Relaxed point defects in ScRhAl5 (P4/mmm)

Each is one defect in a periodic cell, named by the atoms that it adds and removes. Nearby atoms may have rearranged, and its site needn't be the most stable one. Unless it was free, the lattice is the bulk crystal's, which may come from another functional.

One interstitial Si atom (Al50Rh10Sc10Si), relaxed in r2SCAN with the lattice free:
71
Lattice="-8.3896 4.1864 -6.7314 4.1958 8.3773 6.733 4.1992 8.3768 -6.7345" pbc="T T T"
Al -4.179 10.455 -11.37
Al -2.103 12.51 -11.386
Al -2.076 8.306 -8.662
Al -6.278 8.359 -8.663
Al -4.159 10.441 -8.651
Al 0.016 10.404 -8.671
Al -2.077 12.524 -8.663
Al 0.009 14.608 -8.67
Al -2.064 16.69 -8.662
Al -6.256 6.239 -6.69
Sc -4.175 8.329 -6.655
Sc 0.004 8.316 -6.685
Al -2.096 10.426 -6.688
Sc -4.163 12.541 -6.653
Sc 0.006 12.533 -6.684
Al 2.112 14.623 -6.682
Sc 0.024 16.7 -6.654
Sc 0.039 20.871 -6.685
Al -2.08 6.259 -6.614
Al 2.117 10.419 -6.629
Al -2.044 14.613 -6.624
Al 4.328 10.421 -4.779
Al -2.088 4.137 -4.658
Al -4.191 6.232 -4.655
Al 0.016 6.244 -4.661
Al 2.12 8.226 -4.75
Al -2.07 8.334 -4.653
Al -4.164 10.43 -4.657
Al -0.077 10.423 -4.749
Al -2.064 12.52 -4.657
Al 2.123 12.612 -4.747
Al -2.081 16.723 -4.652
Al -6.29 8.321 -4.649
Al 0.024 14.61 -4.648
Al 4.216 14.564 -4.639
Al 2.118 16.689 -4.647
Rh -4.202 4.125 -3.299
Rh 0.006 4.158 -3.293
Rh -4.179 8.33 -3.298
Rh 0.076 8.385 -3.291
Rh -4.157 12.524 -3.291
Rh 0.078 12.462 -3.292
Rh 0.019 16.727 -3.289
Rh 4.227 16.662 -3.292
Rh 4.14 8.464 -3.234
Al 2.153 10.42 -3.196
Rh 4.148 12.377 -3.233
Al 0.021 2.055 -1.931
Al -2.094 4.135 -1.936
Al -0.015 6.242 -1.928
Al -2.079 8.319 -1.931
Al -4.159 10.421 -1.93
Al -2.066 12.528 -1.93
Al -0.004 14.619 -1.931
Al 4.235 14.581 -1.918
Al 6.325 16.694 -1.934
Al 2.083 8.13 -1.829
Al -0.138 10.422 -1.838
Si 4.362 10.421 -1.773
Al 2.088 12.716 -1.834
Sc 0.028 4.153 0.048
Al 2.106 10.419 0.009
Al 6.315 14.588 0.05
Al 2.114 6.206 0.126
Sc -0.007 8.309 0.106
Al -2.104 10.42 0.122
Sc 0.003 12.532 0.102
Sc 4.229 12.489 0.078
Al 2.126 8.324 2.078
Al 0.014 10.402 2.081
Al 4.218 10.432 2.087
